Relaxed surfaces of KV2Te3 (R-3m)

Miller indices refer to the conventional cell with roughly a = 4.0 Å, c = 34.4 Å. A slab's termination, or an adsorbate's site, needn't be the most stable one. Unless it was free, the lattice is the bulk crystal's, which may come from another functional.

A (10-17) slab (4 K, 12 Te and 8 V atoms, net moment 20 μB), relaxed in r2SCAN+rVV10 with the first 9 atoms held:
24
Lattice="4.0815 0 0 -2.0407 14.036 0 0 0 26.1009" pbc="T T F"
V 2.041 4.842 11.545
Te 2.041 12.869 11.54
K 0 10.133 12.07
V 0 1.389 12.596
Te 2.041 7.398 12.601
Te 0 4.154 13.5
Te 2.041 0.91 14.4
V 0 6.919 14.405
K 2.041 12.21 14.93
Te 0 0.274 7.982
Te 0 10.85 8.674
K 2.041 8.005 8.894
V 0 2.615 9.251
Te 0 5.294 9.642
V 0 13.225 9.579
Te 2.041 2.093 10.822
Te 0 9.534 15.323
V 2.041 3.19 15.608
V 0 4.912 16.22
Te 2.041 6.531 16.63
V 2.041 9.259 17.018
Te 0 2.63 17.449
K 2.041 0.014 18.3
Te 2.041 11.342 18.493

A (01-15) slab (8 K, 24 Te and 16 V atoms, net moment 40 μB), relaxed in r2SCAN+rVV10 with the first 22 atoms held:
48
Lattice="8.163 0 0 2.0407 12.7943 0 0 0 28.1107" pbc="T T F"
Te 2.041 10.168 11.847
Te 6.122 10.168 11.847
V 4.081 8.341 12.226
V 8.163 8.341 12.226
Te 2.041 6.284 12.487
Te 6.122 6.284 12.487
V 4.081 4.228 12.747
V 8.163 4.228 12.747
Te 2.041 2.4 13.126
Te 6.122 2.4 13.126
K 4.081 11.868 14.055
K 8.163 11.868 14.055
Te 4.081 8.541 14.984
Te 8.163 8.541 14.984
V 2.041 6.713 15.364
V 6.122 6.713 15.364
Te 4.081 4.657 15.624
Te 8.163 4.657 15.624
V 2.041 2.6 15.885
V 6.122 2.6 15.885
Te 4.081 0.773 16.264
Te 8.163 0.773 16.264
K 6.106 2.332 7.591
Te 4.084 11.494 8.449
Te 8.164 11.662 8.507
Te 8.16 7.878 9.207
V 2.014 9.952 9.235
V 6.151 9.952 9.234
Te 4.088 7.844 9.255
Te 4.089 4.1 9.884
Te 8.156 4.101 9.858
V 2.04 5.967 9.863
V 6.125 5.991 9.896
K 4.01 0.721 10.693
K 8.237 0.725 10.688
K 1.967 10.216 17.423
K 6.194 10.219 17.418
V 4.079 4.949 18.215
V 8.163 4.974 18.248
Te 6.115 6.841 18.227
Te 2.047 6.84 18.252
V 4.053 0.989 18.877
V 8.19 0.989 18.875
Te 2.043 3.062 18.904
Te 6.116 3.096 18.855
Te 4.08 12.073 19.603
Te 8.16 12.241 19.662
K 4.098 8.609 20.52

A (0 1 -1 11) slab (10 K, 30 Te and 20 V atoms, net moment 50 μB), relaxed in r2SCAN+rVV10 with the first 22 atoms held:
60
Lattice="8.163 0 0 2.0407 17.2326 0 0 0 27.2078" pbc="T T F"
Te 4.081 7.881 11.621
Te 8.163 7.881 11.621
V 2.041 9.891 12.127
V 6.122 9.891 12.127
Te 4.081 11.732 12.439
Te 8.163 11.732 12.439
K 4.081 15.168 12.785
K 8.163 15.168 12.785
Te 2.041 1.372 13.132
Te 6.122 1.372 13.132
V 4.081 3.213 13.444
V 8.163 3.213 13.444
Te 2.041 5.223 13.95
Te 6.122 5.223 13.95
V 4.081 7.233 14.456
V 8.163 7.233 14.456
Te 2.041 9.073 14.769
Te 6.122 9.073 14.769
K 2.041 12.51 15.115
K 6.122 12.51 15.115
Te 2.041 15.947 15.461
Te 6.122 15.947 15.461
K 4.12 4.4 7.36
K 8.129 4.403 7.359
Te 6.128 1.778 7.647
Te 6.123 7.049 8.189
Te 2.042 6.953 8.31
V 4.072 8.669 9.111
V 8.175 8.668 9.111
Te 2.04 10.619 9.184
Te 6.122 10.638 9.211
V 4.106 12.589 9.964
V 8.154 12.595 9.96
Te 2.057 14.356 9.951
Te 6.124 14.399 9.97
K 4.144 0.714 10.152
K 8.101 0.698 10.15
V 6.124 6.04 10.733
Te 4.121 4.15 10.792
Te 8.125 4.147 10.791
V 2.041 5.919 10.891
V 2.04 0.672 15.606
V 6.123 0.547 15.846
Te 4.249 2.632 16.201
Te 7.996 2.633 16.202
V 6.12 4.767 16.471
V 2.043 4.401 16.798
Te 4.022 6.281 17.182
Te 8.221 6.274 17.182
K 4.089 9.595 17.588
K 8.154 9.576 17.582
Te 4.081 12.974 17.769
V 0.446 0.545 17.878
V 3.637 0.543 17.876
Te 8.164 12.95 17.927
V 1.99 14.799 17.989
V 6.173 14.798 17.989
Te 8.163 16.961 18.708
Te 2.042 2.505 18.934
Te 4.082 16.106 19.337

A (01-18) slab (4 K, 12 Te and 8 V atoms, net moment 20 μB), relaxed in r2SCAN+rVV10 with the first 12 atoms held:
24
Lattice="4.0815 0 0 0 14.7592 0 0 0 24.1208" pbc="T T F"
Te 0 12.043 10.5
V 2.041 13.909 10.518
Te 0 1.215 10.7
K 0 8.595 10.7
V 2.041 3.28 10.883
Te 0 5.146 10.901
Te 2.041 9.785 13.22
V 0 11.652 13.238
K 2.041 6.337 13.42
Te 2.041 13.717 13.42
V 0 1.022 13.603
Te 2.041 2.889 13.621
Te 2.041 14.438 7.717
K 2.041 11.018 7.837
Te 2.041 3.498 7.891
Te 2.041 7.376 7.993
V 0 1.499 8.11
V 0 5.581 8.307
V 2.041 9.351 15.814
V 2.041 13.433 16.011
Te 0 7.556 16.127
Te 0 11.434 16.23
K 0 3.914 16.284
Te 0 0.494 16.404
